Relaxed point defects in Zn3Sb2O8 (C2/c)

Each is one defect in a periodic cell, named by the atoms that it adds and removes. Nearby atoms may have rearranged, and its site needn't be the most stable one. Unless it was free, the lattice is the bulk crystal's, which may come from another functional.

O in place of one Zn atom (O65Sb16Zn23, charge -1, atomic moments summing to 0.9 μB), loosely relaxed in r2SCAN:
104
Lattice="-4.6176 0 -8.5286 8.8168 -8.3967 -0.0431 -8.8168 -8.3967 0.0431" pbc="T T T"
Zn -10.388 -8.228 -8.489
Zn -6.062 -12.435 -8.443
Zn -1.608 -8.181 -8.355
Zn -6.178 -3.558 -8.099
O -8.846 -7.263 -7.76
O -4.499 -11.539 -7.675
O -0.015 -7.301 -7.741
O -4.67 -15.919 -7.602
O -9.041 -11.753 -7.577
O -0.212 -11.736 -7.633
O -4.649 -7.613 -7.616
O -4.468 -3.005 -7.575
Sb -8.866 -5.372 -7.459
Sb -0.112 -5.389 -7.471
Sb -4.477 -9.646 -7.398
O 2.279 -9.586 -7.363
Sb -4.42 -1.139 -7.432
O -2.097 -13.762 -7.326
O -6.989 -13.624 -7.252
O -6.509 -9.601 -7.269
O -2.087 -5.502 -7.31
O -6.941 -5.166 -7.28
O -2.562 -9.453 -7.25
O -11.324 -9.318 -7.206
Zn -1.273 -2.198 -6.452
Zn -1.232 -10.598 -6.398
Zn -5.645 -6.364 -6.437
Zn 3.136 -6.352 -6.421
O -0.352 -13.758 -5.512
O -4.331 -13.654 -5.475
O 4.021 -9.472 -5.497
O -8.748 -9.445 -5.495
O 0.066 -9.444 -5.523
O -0.362 -5.361 -5.456
O -4.358 -5.281 -5.485
O -4.777 -9.577 -5.423
Sb 1.995 -9.563 -5.375
Sb -2.424 -5.374 -5.391
Sb -2.4 -13.778 -5.332
Sb -6.832 -9.586 -5.276
O -2.24 -11.755 -5.183
O -6.63 -7.547 -5.176
O 2.127 -7.538 -5.209
O -2.271 -3.335 -5.202
O 2.017 -11.471 -5.117
O -2.367 -15.668 -5.041
O -6.791 -11.482 -5.005
O -2.426 -7.27 -4.993
Zn -0.881 -8.223 -4.378
Zn -5.261 -4.032 -4.355
Zn -5.273 -12.452 -4.274
Zn -9.666 -8.26 -4.285
Zn 0.711 -12.749 -4.236
Zn 5.125 -8.516 -4.234
Zn 0.695 -4.331 -4.215
Zn -3.71 -8.55 -4.144
O -2.157 -9.511 -3.466
O -6.578 -5.296 -3.468
O 2.214 -5.328 -3.503
O -2.186 -1.1 -3.488
O 2.072 -9.25 -3.38
O -2.384 -5.014 -3.376
O -2.311 -13.441 -3.338
O -6.778 -9.216 -3.299
Sb -2.168 -11.409 -3.175
Sb -6.568 -7.194 -3.174
Sb 2.256 -7.218 -3.217
Sb -2.186 -2.999 -3.206
O 0.196 -7.256 -3.055
O -0.261 -3.116 -3.06
O -4.243 -3 -3.055
O -0.235 -11.562 -3.049
O -4.185 -11.424 -3.047
O -4.647 -7.354 -2.951
O 4.174 -7.337 -3.049
O -8.617 -7.194 -3.026
Zn 1.095 -10.451 -2.178
Zn -3.324 -14.6 -2.11
Zn -3.28 -6.202 -2.115
Zn -7.73 -10.483 -2.015
O 6.793 -7.385 -1.314
O 2.393 -3.185 -1.308
O 2.358 -11.582 -1.242
O -2.479 -11.414 -1.198
O -1.984 -7.38 -1.215
O 1.947 -7.379 -1.244
O -6.877 -7.182 -1.182
O -2.535 -2.882 -1.204
Sb -0.107 -15.606 -1.079
Sb 4.276 -11.379 -1.11
Sb -0.061 -7.404 -1.088
O -0.888 -4.806 -1.107
Sb -4.572 -11.432 -1.045
O 0.045 -9.377 -0.898
O 4.516 -5.055 -0.936
O -4.323 -5.016 -0.919
O 0.091 -0.822 -0.913
O -0.125 -13.706 -0.789
O -4.472 -9.516 -0.759
O 4.235 -9.49 -0.786
O 0.232 -5.431 -0.69
Zn 1.414 -12.783 -0.062
Zn 5.834 -8.582 -0.144
Zn -2.942 -8.604 -0.046

O in place of one Sb atom (O65Sb15Zn24, charge +1, atomic moments summing to 1.7 μB), loosely relaxed in r2SCAN:
104
Lattice="-4.6176 0 -8.5286 8.8168 -8.3967 -0.0431 -8.8168 -8.3967 0.0431" pbc="T T T"
Zn -6.044 -12.419 -8.463
Zn -1.606 -8.251 -8.478
Zn -6.062 -4.023 -8.456
Zn -10.461 -8.24 -8.43
O -0.064 -7.283 -7.765
O -4.515 -11.475 -7.732
O -8.938 -7.271 -7.705
O -4.511 -3.099 -7.719
O -4.674 -15.968 -7.637
O -9.086 -11.762 -7.585
O -0.286 -11.725 -7.635
O -4.72 -7.557 -7.603
Sb -4.521 -9.569 -7.471
Sb -4.493 -1.199 -7.494
O 2.258 -9.629 -7.404
Sb -8.926 -5.368 -7.442
Sb -0.072 -5.379 -7.428
O -2.148 -13.763 -7.309
O -6.961 -13.643 -7.293
O -6.556 -9.588 -7.296
O -2.594 -9.429 -7.314
O -2.119 -5.386 -7.313
O -11.395 -9.437 -7.229
O -7.007 -5.18 -7.223
Zn -1.313 -10.565 -6.405
Zn -5.714 -6.377 -6.386
Zn 3.18 -6.358 -6.447
Zn -1.269 -2.214 -6.398
O 3.967 -9.495 -5.553
O -0.406 -13.748 -5.485
O -4.362 -13.605 -5.513
O -4.794 -9.668 -5.459
O -8.802 -9.432 -5.494
O -0.001 -9.412 -5.541
O -4.382 -5.249 -5.513
Sb 1.925 -9.53 -5.432
O 1.976 -7.51 -5.418
O -0.408 -5.404 -5.445
Sb -2.433 -13.776 -5.319
Sb -6.887 -9.629 -5.308
Sb -2.459 -5.408 -5.34
O -2.326 -11.731 -5.183
O -6.666 -7.598 -5.175
O -2.299 -3.378 -5.188
O -2.426 -7.307 -5.072
O -2.457 -15.671 -4.987
O -6.865 -11.508 -4.975
O 1.974 -11.447 -5.01
Zn -5.07 -12.003 -4.72
Zn 5.093 -8.625 -4.267
Zn -9.705 -8.234 -4.298
Zn -0.832 -8.156 -4.289
Zn -5.291 -4.053 -4.31
Zn 0.655 -12.801 -4.15
Zn -3.721 -8.575 -4.218
Zn 0.412 -5.104 -3.631
O -2.155 -9.472 -3.478
O 2.107 -9.457 -3.471
O -6.593 -5.334 -3.481
O -2.187 -1.145 -3.482
O 2.6 -5.5 -3.386
O -2.299 -13.399 -3.34
O -6.8 -9.255 -3.316
O 2.851 -6.791 -3.31
O -2.372 -5.085 -3.336
Sb -2.176 -11.365 -3.181
Sb -6.591 -7.239 -3.187
O 4.198 -7.078 -3.203
Sb -2.172 -3.057 -3.203
O -4.207 -11.403 -3.052
O -4.225 -3.035 -3.05
O -0.257 -11.548 -3.016
O -4.671 -7.389 -3.023
O -8.636 -7.202 -3.037
O 0.087 -7.007 -3.009
O -0.248 -3.343 -3.018
Zn -7.787 -10.5 -2.169
Zn 1.044 -10.389 -2.147
Zn -3.396 -6.245 -2.112
Zn -3.207 -14.468 -2.02
O 2.346 -11.541 -1.258
O 6.781 -7.392 -1.333
O 2.346 -3.233 -1.301
O -2.502 -11.419 -1.201
O -2.092 -7.337 -1.163
O -6.888 -7.217 -1.196
O -2.5 -3.017 -1.217
Sb -0.103 -15.618 -1.094
Sb -4.553 -11.425 -1.061
Sb 4.273 -11.398 -1.106
Sb -0.15 -7.181 -1.081
O 0.052 -9.213 -0.951
O 0.066 -0.864 -0.958
O 4.284 -9.477 -0.874
O 1.886 -7.053 -0.95
O 4.459 -5.05 -0.92
O -4.378 -5.031 -0.905
O -0.125 -13.719 -0.788
O -4.552 -9.529 -0.754
O -0.147 -5.277 -0.779
Zn 1.414 -12.753 -0.08
Zn 5.832 -8.561 -0.13
Zn -3.023 -8.579 -0.023
Zn 1.417 -4.369 -0.044

O in place of one Sb atom (O65Sb15Zn24, charge -1, atomic moments summing to 1.8 μB), loosely relaxed in r2SCAN:
104
Lattice="-4.6176 0 -8.5286 8.8168 -8.3967 -0.0431 -8.8168 -8.3967 0.0431" pbc="T T T"
Zn -6.038 -12.436 -8.443
Zn -10.453 -8.251 -8.448
Zn -6.058 -4.008 -8.429
O -0.115 -7.271 -7.767
O -4.473 -3.108 -7.76
O -4.512 -11.479 -7.736
O -8.935 -7.278 -7.716
O -4.655 -15.976 -7.623
O -9.044 -11.744 -7.571
O -0.294 -11.739 -7.642
O -4.753 -7.57 -7.611
Sb -4.515 -9.567 -7.487
Sb -8.927 -5.374 -7.454
Sb -4.484 -1.216 -7.479
O 2.284 -9.646 -7.395
Sb -0.064 -5.379 -7.408
O -2.152 -13.767 -7.324
O -6.951 -13.652 -7.265
O -6.564 -9.624 -7.29
O -11.373 -9.45 -7.254
O -2.591 -9.435 -7.333
O -2.104 -5.321 -7.299
O -7.01 -5.207 -7.245
Zn -1.304 -10.555 -6.419
Zn -5.704 -6.387 -6.396
Zn 3.14 -6.442 -6.38
Zn -1.257 -2.212 -6.391
O -0.406 -13.764 -5.5
O -4.362 -13.624 -5.543
O -4.793 -9.598 -5.477
O 4.023 -9.557 -5.545
O 0.007 -9.493 -5.488
O -8.782 -9.44 -5.466
O -4.373 -5.258 -5.512
Sb 1.951 -9.559 -5.386
O 1.981 -7.607 -5.43
O -0.396 -5.365 -5.432
Sb -2.438 -13.775 -5.329
Sb -6.854 -9.629 -5.296
Sb -2.446 -5.393 -5.339
O -2.298 -11.744 -5.192
O 1.993 -11.497 -5.156
O -6.683 -7.586 -5.174
O -2.306 -3.356 -5.183
O -2.41 -7.294 -5.096
O -2.464 -15.671 -4.982
O -6.87 -11.499 -4.936
Zn -5.225 -12.273 -4.486
Zn -5.304 -4.029 -4.35
Zn 0.682 -12.721 -4.251
Zn -9.731 -8.254 -4.286
Zn -0.803 -8.169 -4.33
Zn 5.007 -8.567 -4.222
Zn -3.707 -8.542 -4.237
Zn 0.428 -5.101 -3.593
O -2.175 -9.479 -3.488
O 2.184 -9.414 -3.452
O -6.618 -5.319 -3.495
O -2.237 -1.124 -3.472
O 2.53 -5.373 -3.365
O -2.301 -13.406 -3.341
O -6.774 -9.244 -3.302
O -2.388 -5.062 -3.341
Sb -2.162 -11.369 -3.195
Sb -6.596 -7.216 -3.191
O 4.203 -6.987 -3.226
O 2.807 -6.725 -3.231
Sb -2.189 -3.037 -3.198
O -0.024 -6.966 -3.057
O -0.242 -11.546 -3.031
O -4.203 -11.425 -3.038
O -4.669 -7.361 -3.032
O -8.647 -7.231 -3.023
O -0.262 -3.31 -3.031
O -4.24 -3.039 -3.049
Zn -7.778 -10.499 -2.165
Zn 1.079 -10.337 -2.202
Zn -3.347 -6.258 -2.099
Zn -3.221 -14.484 -2.015
O 2.344 -11.54 -1.272
O 6.774 -7.393 -1.289
O 2.368 -3.215 -1.286
O -2.477 -11.426 -1.206
O -2.06 -7.35 -1.16
O -6.883 -7.212 -1.197
O -2.505 -3.016 -1.212
Sb -0.106 -15.627 -1.077
Sb 4.267 -11.39 -1.107
Sb -0.1 -7.187 -1.12
Sb -4.526 -11.418 -1.043
O 0.036 -9.242 -0.961
O 1.839 -7.046 -1.001
O 0.08 -0.866 -0.957
O -4.373 -5.037 -0.916
O 4.483 -5.035 -0.897
O -0.122 -13.726 -0.788
O -4.521 -9.519 -0.764
O 4.289 -9.48 -0.838
O -0.19 -5.264 -0.817
Zn 1.407 -12.739 -0.088
Zn 1.421 -4.462 -0.124
Zn -2.986 -8.564 -0.018
Zn 5.813 -8.545 -0.039
Zn 2.941 -8.199 -0.015

O in place of one Sb atom (O65Sb15Zn24, charge -3), loosely relaxed in r2SCAN:
104
Lattice="-4.6176 0 -8.5286 8.8168 -8.3967 -0.0431 -8.8168 -8.3967 0.0431" pbc="T T T"
Zn -6.032 -12.433 -8.443
Zn -10.467 -8.237 -8.445
Zn 1.218 -8.48 -8.331
Zn -5.998 -3.93 -8.339
O -4.499 -11.442 -7.776
O -0.191 -7.216 -7.824
O -4.356 -3.119 -7.759
O -8.944 -7.269 -7.712
O -4.629 -15.991 -7.608
O -9.005 -11.706 -7.561
O -0.305 -11.74 -7.631
O -4.824 -7.551 -7.627
Sb -4.509 -9.529 -7.519
Sb -8.928 -5.363 -7.45
O 2.326 -9.79 -7.41
O -2.584 -9.371 -7.413
Sb -0.036 -5.352 -7.39
Sb -4.464 -1.24 -7.448
O -2.153 -13.768 -7.322
O -6.565 -9.619 -7.297
O -7.014 -5.207 -7.26
O -2.069 -5.234 -7.274
O -6.93 -13.621 -7.238
O -11.348 -9.421 -7.224
Zn -1.353 -10.518 -6.466
Zn -5.704 -6.354 -6.382
Zn -1.254 -2.21 -6.386
Zn 3.14 -6.476 -6.298
O 1.787 -7.686 -5.817
O -4.361 -13.594 -5.564
O -0.408 -13.766 -5.493
O -0.022 -9.597 -5.452
O -4.779 -9.53 -5.504
O 4.043 -9.497 -5.516
O -8.775 -9.42 -5.462
O -4.367 -5.253 -5.474
O -0.376 -5.337 -5.416
Sb -2.451 -13.771 -5.324
Sb -6.84 -9.609 -5.299
Sb 1.952 -9.547 -5.347
Sb -2.431 -5.37 -5.337
O -2.284 -11.742 -5.198
O 2.023 -11.52 -5.231
O -6.698 -7.564 -5.169
O -2.289 -3.338 -5.156
O -2.393 -7.277 -5.106
O -2.493 -15.66 -4.951
O -6.839 -11.47 -4.971
Zn -5.286 -12.359 -4.377
Zn -0.757 -8.18 -4.381
Zn 0.703 -12.656 -4.303
Zn -9.757 -8.249 -4.286
Zn -5.303 -3.985 -4.328
Zn -3.693 -8.508 -4.232
Zn 4.957 -8.568 -4.068
O 2.951 -6.717 -3.705
Zn 0.543 -5.144 -3.617
O -2.174 -9.471 -3.498
O 2.154 -9.359 -3.46
O -6.633 -5.306 -3.493
O -2.216 -1.129 -3.444
O -2.355 -13.401 -3.333
O -6.774 -9.233 -3.298
O 2.561 -5.369 -3.337
O -2.401 -5.056 -3.338
Sb -2.162 -11.362 -3.202
Sb -6.617 -7.202 -3.185
Sb -2.15 -3.043 -3.171
O -0.074 -6.96 -3.079
O -0.25 -11.575 -3.009
O -4.201 -11.389 -3.035
O -4.685 -7.345 -3.031
O -8.667 -7.237 -3.001
O -0.221 -3.326 -3.042
O -4.213 -3.016 -3.031
O 4.089 -7.245 -2.873
Zn 1.108 -10.333 -2.254
Zn -3.291 -14.557 -2.051
Zn -7.755 -10.515 -2.133
Zn -3.362 -6.234 -2.091
O 2.368 -11.528 -1.26
O 2.39 -3.263 -1.301
O -2.461 -11.387 -1.205
O -2.101 -7.378 -1.19
O 6.756 -7.383 -1.201
O -6.889 -7.196 -1.193
O -2.486 -3.046 -1.197
Sb 4.291 -11.362 -1.09
Sb -0.14 -7.16 -1.147
Sb -0.126 -15.64 -1.044
Sb -4.511 -11.412 -1.037
O 0.067 -9.202 -0.99
O 1.761 -6.853 -0.94
O -4.385 -5.025 -0.909
O 4.531 -5.001 -0.879
O 0.116 -0.872 -0.946
O -0.113 -13.73 -0.775
O -4.54 -9.509 -0.769
O 4.349 -9.468 -0.767
O -0.292 -5.239 -0.845
Zn 1.537 -4.78 -0.37
Zn 2.936 -8.134 -0.218
Zn 1.415 -12.734 -0.099
Zn -3.004 -8.565 -0.006

O in place of one Sb atom (O65Sb15Zn24, charge -2, atomic moments summing to 0.9 μB), loosely relaxed in r2SCAN:
104
Lattice="-4.6176 0 -8.5286 8.8168 -8.3967 -0.0431 -8.8168 -8.3967 0.0431" pbc="T T T"
Zn -6.032 -12.417 -8.453
Zn 1.191 -8.54 -8.511
Zn -10.466 -8.238 -8.45
Zn -6.014 -3.976 -8.402
O -0.126 -7.241 -7.766
O -4.413 -3.116 -7.798
O -4.505 -11.461 -7.744
O -8.942 -7.276 -7.72
O -4.621 -15.981 -7.632
O -9.012 -11.719 -7.567
O -0.294 -11.739 -7.638
O -4.809 -7.563 -7.61
Sb -4.513 -9.55 -7.489
Sb -8.921 -5.37 -7.458
Sb -4.484 -1.238 -7.48
O 2.3 -9.638 -7.374
Sb -0.042 -5.355 -7.382
O -2.149 -13.773 -7.325
O -6.934 -13.622 -7.263
O -6.568 -9.631 -7.288
O -11.367 -9.441 -7.258
O -2.589 -9.395 -7.332
O -2.073 -5.258 -7.273
O -7.003 -5.225 -7.286
Zn -1.293 -10.527 -6.432
Zn 3.156 -6.453 -6.41
Zn -5.708 -6.364 -6.372
Zn -1.264 -2.208 -6.4
O -0.396 -13.763 -5.503
O -4.354 -13.625 -5.545
O -4.791 -9.563 -5.48
O 4.056 -9.572 -5.544
O 0.018 -9.486 -5.488
O -8.78 -9.441 -5.462
O 1.989 -7.586 -5.478
O -4.374 -5.243 -5.488
O -0.389 -5.344 -5.41
Sb -2.431 -13.776 -5.33
O 1.993 -11.503 -5.259
Sb -6.85 -9.625 -5.289
Sb 1.977 -9.531 -5.314
Sb -2.445 -5.363 -5.333
O -2.279 -11.744 -5.203
O -6.698 -7.577 -5.172
O -2.301 -3.333 -5.163
O -2.406 -7.269 -5.092
O -2.461 -15.671 -4.981
O -6.857 -11.491 -4.935
Zn -5.255 -12.328 -4.449
Zn -0.788 -8.162 -4.35
Zn -5.316 -3.958 -4.369
Zn 0.705 -12.664 -4.295
Zn -9.735 -8.262 -4.28
Zn 4.995 -8.569 -4.212
Zn -3.701 -8.516 -4.233
Zn 0.39 -5.109 -3.551
O -2.179 -9.48 -3.507
O -6.62 -5.301 -3.513
O -2.238 -1.11 -3.451
O 2.224 -9.408 -3.424
O 2.517 -5.4 -3.354
O -2.325 -13.41 -3.34
O -6.776 -9.232 -3.296
O 2.774 -6.77 -3.339
O -2.369 -5.051 -3.33
Sb -2.163 -11.37 -3.208
Sb -6.606 -7.196 -3.193
O 4.174 -7.048 -3.178
Sb -2.18 -3.023 -3.177
O -0.019 -6.986 -3.059
O -0.247 -11.552 -3.029
O -4.206 -11.429 -3.041
O -4.677 -7.344 -3.031
O -8.659 -7.223 -3.02
O -0.251 -3.286 -3.037
O -4.226 -3.038 -3.037
Zn 1.113 -10.34 -2.234
Zn -7.756 -10.507 -2.132
Zn -3.346 -6.244 -2.096
Zn -3.254 -14.505 -2.017
O 6.762 -7.386 -1.263
O 2.378 -3.269 -1.304
O 2.351 -11.548 -1.25
O -2.475 -11.41 -1.215
O -2.079 -7.389 -1.189
O -6.887 -7.195 -1.202
O -2.502 -3.001 -1.194
Sb -0.114 -15.631 -1.072
Sb 4.267 -11.371 -1.099
Sb -0.12 -7.186 -1.126
Sb -4.523 -11.419 -1.042
O 0.083 -9.222 -0.962
O 0.083 -0.865 -0.967
O 1.791 -6.88 -0.899
O -0.264 -5.246 -0.906
O -4.37 -5.028 -0.915
O 4.488 -5.029 -0.883
O -0.123 -13.726 -0.781
O -4.538 -9.518 -0.775
O 4.28 -9.464 -0.803
Zn 1.527 -4.759 -0.339
Zn 1.408 -12.742 -0.082
Zn -3 -8.57 -0.008
Zn 2.917 -8.133 -0.04

Zn in place of one O atom (O63Sb16Zn25, charge +2), loosely relaxed in r2SCAN:
104
Lattice="-4.6176 0 -8.5286 8.8168 -8.3967 -0.0431 -8.8168 -8.3967 0.0431" pbc="T T T"
Zn -6.044 -12.482 -8.514
Zn -1.644 -8.264 -8.542
Zn -10.481 -8.185 -8.39
Zn -6.053 -4.028 -8.393
O -0.104 -7.319 -7.798
O -4.476 -3.075 -7.77
O -4.651 -15.942 -7.595
O -9.119 -11.776 -7.575
O -0.318 -11.771 -7.611
O -4.546 -11.511 -7.575
O -4.719 -7.555 -7.611
O -8.928 -7.303 -7.647
Sb -4.516 -9.537 -7.52
Sb -0.101 -5.437 -7.509
Sb -8.929 -5.39 -7.414
Sb -4.514 -1.183 -7.429
O -2.172 -13.824 -7.292
O 2.273 -9.581 -7.322
O -2.602 -9.454 -7.325
O -11.4 -9.447 -7.268
O -2.135 -5.389 -7.324
O -6.997 -13.585 -7.242
O -6.559 -9.611 -7.245
O -7.013 -5.223 -7.223
Zn -1.286 -10.57 -6.396
Zn -5.699 -6.369 -6.377
Zn 3.129 -6.388 -6.449
Zn -1.328 -2.185 -6.42
O -0.419 -13.752 -5.47
Zn -4.604 -11.769 -5.535
O -4.761 -9.682 -5.46
O 4.009 -9.565 -5.492
O 0.025 -9.453 -5.505
O -0.378 -5.42 -5.514
O -4.368 -5.239 -5.516
O -4.39 -13.691 -5.373
O -8.745 -9.623 -5.367
Sb -2.429 -13.893 -5.294
Sb -6.824 -9.598 -5.25
Sb 1.957 -9.544 -5.325
Sb -2.453 -5.421 -5.334
O -2.438 -11.783 -5.222
O -6.641 -7.605 -5.151
O 2.109 -7.51 -5.238
O -2.215 -3.4 -5.162
O -2.433 -7.318 -5.074
O -2.417 -15.775 -5.005
O 1.98 -11.44 -5.006
O -6.612 -11.567 -4.867
Zn 0.501 -4.062 -4.563
Zn -0.896 -8.256 -4.312
Zn -5.305 -4.038 -4.328
Zn 0.681 -12.743 -4.21
Zn -3.736 -8.535 -4.178
Zn -9.712 -8.346 -4.226
Zn 5.049 -8.633 -4.136
O -2.251 -9.564 -3.506
O -6.613 -5.329 -3.481
O 2.028 -9.125 -3.358
O -2.205 -1.177 -3.425
O -2.289 -13.474 -3.326
O -6.754 -9.27 -3.276
O -2.371 -5.087 -3.334
Zn -5.928 -12.801 -3.229
Sb -2.198 -11.45 -3.195
Sb -6.6 -7.212 -3.152
Sb 2.217 -7.054 -3.232
Sb -2.201 -3.073 -3.154
O 0.115 -7.168 -3.065
O -4.275 -11.575 -3.024
O -0.279 -11.542 -3.044
O -4.682 -7.372 -2.99
O 4.155 -7.387 -2.995
O -8.638 -7.265 -3.008
O -0.244 -3.201 -3.039
O -4.24 -3.062 -3.021
Zn 1.071 -10.374 -2.208
Zn -3.329 -14.657 -2.128
Zn -7.809 -10.423 -2.055
Zn -3.382 -6.225 -2.091
O 2.385 -3.374 -1.482
O 2.32 -11.542 -1.247
O -2.48 -11.397 -1.2
O -2.091 -7.388 -1.209
O 6.779 -7.366 -1.242
O -6.902 -7.196 -1.169
O 1.862 -7.211 -1.207
O -2.506 -3.07 -1.178
Sb -0.122 -15.617 -1.058
Sb 4.256 -11.433 -1.081
Sb -0.165 -7.196 -1.099
Sb -4.5 -11.407 -1.013
O 4.481 -5.047 -0.961
O -0.004 -9.268 -0.948
O -4.414 -5.069 -0.879
O 0.05 -0.848 -0.902
O -0.11 -13.706 -0.784
O 4.29 -9.54 -0.812
O -0.163 -5.307 -0.766
O -4.576 -9.523 -0.734
Zn 1.452 -12.806 -0.106
Zn 5.828 -8.608 -0.104
Zn 1.389 -4.399 -0.059
Zn -3.023 -8.564 -0.001

Zn in place of one O atom (O63Sb16Zn25, charge +4), loosely relaxed in r2SCAN:
104
Lattice="-4.6176 0 -8.5286 8.8168 -8.3967 -0.0431 -8.8168 -8.3967 0.0431" pbc="T T T"
Zn -7.587 -8.531 -8.495
Zn -1.65 -8.245 -8.534
Zn -3.054 -12.313 -8.283
Zn -6.511 -11.82 -7.757
O -9.205 -7.265 -7.846
O -0.109 -7.347 -7.751
O -4.499 -15.914 -7.708
O -0.404 -11.743 -7.681
O -4.598 -11.436 -7.66
O -4.524 -3.204 -7.714
O -8.94 -11.794 -7.576
O -4.714 -7.523 -7.622
Sb -0.088 -5.462 -7.469
Sb -8.948 -5.337 -7.51
Sb -4.479 -9.501 -7.435
O 2.323 -9.495 -7.368
O -7.042 -5.262 -7.351
Sb -4.499 -1.335 -7.436
O -2.245 -13.789 -7.33
O -6.967 -13.643 -7.302
O -6.559 -9.669 -7.311
O -2.563 -9.475 -7.337
O -11.394 -9.447 -7.327
O -2.125 -5.38 -7.329
Zn -11.16 -7.536 -7.143
Zn 3.177 -6.363 -6.478
Zn -1.232 -2.224 -6.497
Zn -1.228 -10.513 -6.36
Zn -5.673 -6.302 -6.437
O -0.422 -13.744 -5.562
O -8.782 -9.403 -5.578
O -4.354 -13.607 -5.511
O 4.036 -9.561 -5.521
O -4.836 -9.475 -5.451
O 0.056 -9.37 -5.525
O -0.408 -5.431 -5.493
O -4.384 -5.244 -5.474
Sb 1.974 -9.505 -5.369
Sb -2.456 -5.381 -5.357
Sb -2.443 -13.684 -5.265
Sb -6.868 -9.569 -5.306
O -6.752 -7.52 -5.274
O -2.446 -15.655 -5.207
O 1.976 -11.414 -5.197
O 2.189 -7.504 -5.226
O -2.267 -3.333 -5.235
O -2.25 -11.695 -5.145
O -6.823 -11.484 -5.126
O -2.508 -7.272 -4.988
Zn 0.635 -12.596 -4.369
Zn -9.768 -8.3 -4.368
Zn -0.932 -8.2 -4.351
Zn -5.302 -3.929 -4.421
Zn -5.311 -12.441 -4.305
Zn 0.658 -4.4 -4.255
Zn 5.017 -8.615 -4.138
Zn -3.764 -8.546 -4.1
O -6.675 -5.211 -3.592
O 2.197 -5.269 -3.475
O -2.212 -9.479 -3.407
O 2.075 -9.206 -3.378
Sb -6.743 -7.074 -3.352
O -2.353 -5.007 -3.374
O -2.202 -1.067 -3.442
O -2.324 -13.439 -3.31
O -6.872 -9.151 -3.329
Sb 2.217 -7.172 -3.213
Sb -2.189 -2.992 -3.24
Sb -2.168 -11.373 -3.115
O 4.155 -7.307 -3.064
O -8.785 -7.188 -3.083
O 0.163 -7.22 -3.08
O -0.262 -3.132 -3.133
O -4.239 -2.971 -3.103
O -0.252 -11.565 -3.008
O -4.226 -11.437 -3.033
O -4.833 -7.386 -2.844
Zn -7.721 -10.54 -2.167
Zn 1.03 -10.361 -2.175
Zn -3.325 -6.153 -2.175
Zn -3.382 -14.571 -2.115
O 2.328 -11.537 -1.298
O -7.044 -7.074 -1.296
Sb -0.158 -15.923 -1.179
O -2.496 -11.536 -1.153
Sb 4.265 -11.38 -1.171
O -2.116 -7.332 -1.199
O 1.89 -7.21 -1.235
O 6.795 -7.235 -1.163
O 2.374 -3.147 -1.198
O -2.507 -3.017 -1.248
Sb -4.516 -11.506 -1.056
Sb -0.164 -7.219 -1.11
Zn -5.412 -8.099 -1
O -4.4 -5.022 -0.964
O 4.29 -9.487 -0.884
O 0.013 -9.238 -0.911
O -0.141 -5.32 -0.859
O 4.365 -5.115 -0.931
O 0.008 -1.031 -0.946
O -4.389 -9.612 -0.733
Zn 5.787 -8.578 -0.092
Zn 1.422 -4.461 -0.131
Zn -1.444 -4.081 -0.02
